Relaxed crystal structures

Ba2MoO5 (Pnma), relaxed in r2SCAN:
{"group": "Pnma", "cell": {"a": 7.414, "b": 5.757, "c": 11.449}, "sites": [["Ba", "4c", 0.0242, 0.25, 0.2104], ["Ba", "4c", 0.3145, 0.25, 0.9159], ["Mo", "4c", 0.3169, 0.25, 0.5673], ["O", "4a", 0, 0, 0], ["O", "4c", 0.2245, 0.25, 0.4097], ["O", "4c", 0.4709, 0.25, 0.6947], ["O", "8d", 0.175, 0.0103, 0.6155]]}

Ba2TeO5 (Pnma), relaxed in r2SCAN:
{"group": "Pnma", "cell": {"a": 7.432, "b": 5.767, "c": 11.579}, "sites": [["Ba", "4c", 0.017, 0.25, 0.2199], ["Ba", "4c", 0.3351, 0.25, 0.9193], ["Te", "4c", 0.3284, 0.25, 0.5655], ["O", "4a", 0, 0, 0], ["O", "4c", 0.2198, 0.25, 0.4145], ["O", "4c", 0.4778, 0.25, 0.6961], ["O", "8d", 0.1792, 0.0057, 0.617]]}

BaSrTeO5 (Pnma), relaxed in r2SCAN:
{"group": "Pnma", "cell": {"a": 7.361, "b": 5.684, "c": 11.157}, "sites": [["Sr", "4c", 0.01, 0.25, 0.2207], ["Ba", "4c", 0.3304, 0.25, 0.9165], ["Te", "4c", 0.3279, 0.25, 0.5676], ["O", "4a", 0, 0, 0], ["O", "4c", 0.2199, 0.25, 0.4095], ["O", "4c", 0.483, 0.25, 0.6999], ["O", "8d", 0.1822, 0, 0.6237]]}

KLaTeO5 (Pnma), relaxed in r2SCAN:
{"group": "Pnma", "cell": {"a": 7.542, "b": 5.519, "c": 10.696}, "sites": [["La", "4c", 0.0022, 0.25, 0.2272], ["K", "4c", 0.3184, 0.25, 0.9208], ["Te", "4c", 0.3306, 0.25, 0.574], ["O", "4a", 0, 0, 0], ["O", "4c", 0.2223, 0.25, 0.4097], ["O", "4c", 0.4847, 0.25, 0.7096], ["O", "8d", 0.2019, -0.0141, 0.6386]]}

Ba2TcO5 (Pnma), relaxed in r2SCAN:
{"group": "Pnma", "cell": {"a": 7.301, "b": 5.821, "c": 11.377}, "sites": [["Ba", "4c", 0.0334, 0.25, 0.2065], ["Ba", "4c", 0.3234, 0.25, 0.9224], ["Tc", "4c", 0.3197, 0.25, 0.5667], ["O", "4a", 0, 0, 0], ["O", "4c", 0.2256, 0.25, 0.4132], ["O", "4c", 0.4737, 0.25, 0.6896], ["O", "8d", 0.167, 0.0142, 0.6184]]}

BaSrWO5 (Pnma), relaxed in r2SCAN:
{"group": "Pnma", "cell": {"a": 7.365, "b": 5.658, "c": 11.07}, "sites": [["Sr", "4c", 0.0138, 0.25, 0.2153], ["Ba", "4c", 0.3202, 0.25, 0.9138], ["W", "4c", 0.3219, 0.25, 0.5684], ["O", "4a", 0, 0, 0], ["O", "4c", 0.2233, 0.25, 0.4036], ["O", "4c", 0.4784, 0.25, 0.6989], ["O", "8d", 0.1791, 0.0061, 0.6221]]}

BaSrTcO5 (Pnma), relaxed in r2SCAN:
{"group": "Pnma", "cell": {"a": 7.274, "b": 5.627, "c": 11.003}, "sites": [["Sr", "4c", 0.019, 0.25, 0.2105], ["Ba", "4c", 0.3248, 0.25, 0.9164], ["Tc", "4c", 0.3245, 0.25, 0.5679], ["O", "4a", 0, 0, 0], ["O", "4c", 0.2213, 0.25, 0.4049], ["O", "4c", 0.4823, 0.25, 0.6965], ["O", "8d", 0.1767, 0.0086, 0.6248]]}

BaEuWO5 (Pnma), relaxed in r2SCAN:
{"group": "Pnma", "cell": {"a": 7.337, "b": 5.635, "c": 10.976}, "sites": [["Eu", "4c", 0.0103, 0.25, 0.2148], ["Ba", "4c", 0.323, 0.25, 0.9147], ["W", "4c", 0.3229, 0.25, 0.5697], ["O", "4a", 0, 0, 0], ["O", "4c", 0.2202, 0.25, 0.4028], ["O", "4c", 0.482, 0.25, 0.7001], ["O", "8d", 0.1802, 0.0036, 0.6259]]}

Ra2TeO5 (Pnma), relaxed in PBEsol:
{"group": "Pnma", "cell": {"a": 7.522, "b": 5.844, "c": 11.769}, "sites": [["Ra", "4c", 0.0155, 0.25, 0.2191], ["Ra", "4c", 0.3343, 0.25, 0.9197], ["Te", "4c", 0.33, 0.25, 0.5665], ["O", "4a", 0, 0, 0], ["O", "4c", 0.2182, 0.25, 0.4183], ["O", "4c", 0.482, 0.25, 0.6942], ["O", "8d", 0.1832, 0.0071, 0.6192]]}

RaSrWO5 (Pnma), relaxed in r2SCAN:
{"group": "Pnma", "cell": {"a": 7.47, "b": 5.704, "c": 11.162}, "sites": [["Sr", "4c", 0.0071, 0.25, 0.2123], ["Ra", "4c", 0.3272, 0.25, 0.9148], ["W", "4c", 0.3283, 0.25, 0.5715], ["O", "4a", 0, 0, 0], ["O", "4c", 0.2207, 0.25, 0.4103], ["O", "4c", 0.489, 0.25, 0.6967], ["O", "8d", 0.1913, 0.0076, 0.6294]]}

RaBaWO5 (Pnma), relaxed in r2SCAN:
{"group": "Pnma", "cell": {"a": 7.538, "b": 5.787, "c": 11.58}, "sites": [["Ba", "4c", 0.0166, 0.25, 0.2131], ["Ra", "4c", 0.3264, 0.25, 0.9151], ["W", "4c", 0.3273, 0.25, 0.568], ["O", "4a", 0, 0, 0], ["O", "4c", 0.2239, 0.25, 0.4136], ["O", "4c", 0.4822, 0.25, 0.6929], ["O", "8d", 0.1875, 0.0122, 0.6203]]}

RaBaWO5 (Pnma), relaxed in r2SCAN:
{"group": "Pnma", "cell": {"a": 7.44, "b": 5.774, "c": 11.831}, "sites": [["Ra", "4c", 0.0228, 0.25, 0.2154], ["Ba", "4c", 0.3248, 0.25, 0.9187], ["W", "4c", 0.3227, 0.25, 0.5642], ["O", "4a", 0, 0, 0], ["O", "4c", 0.225, 0.25, 0.4125], ["O", "4c", 0.4721, 0.25, 0.6913], ["O", "8d", 0.176, 0.0125, 0.6106]]}

RaBaWO5 (C2/m), relaxed in r2SCAN:
{"group": "C2/m", "cell": {"a": 14.409, "b": 6.266, "c": 7.844, "beta": 114.21}, "sites": [["Ba", "4i", 0.1464, 0, 0.113], ["Ra", "4i", 0.5034, 0, 0.2558], ["W", "4i", 0.1705, 0, 0.6373], ["O", "4i", 0.0748, 0, 0.4049], ["O", "4i", 0.2894, 0, 0.6198], ["O", "8j", 0.1642, 0.2308, 0.7664], ["O", "4g", 0, 0.2511, 0]]}
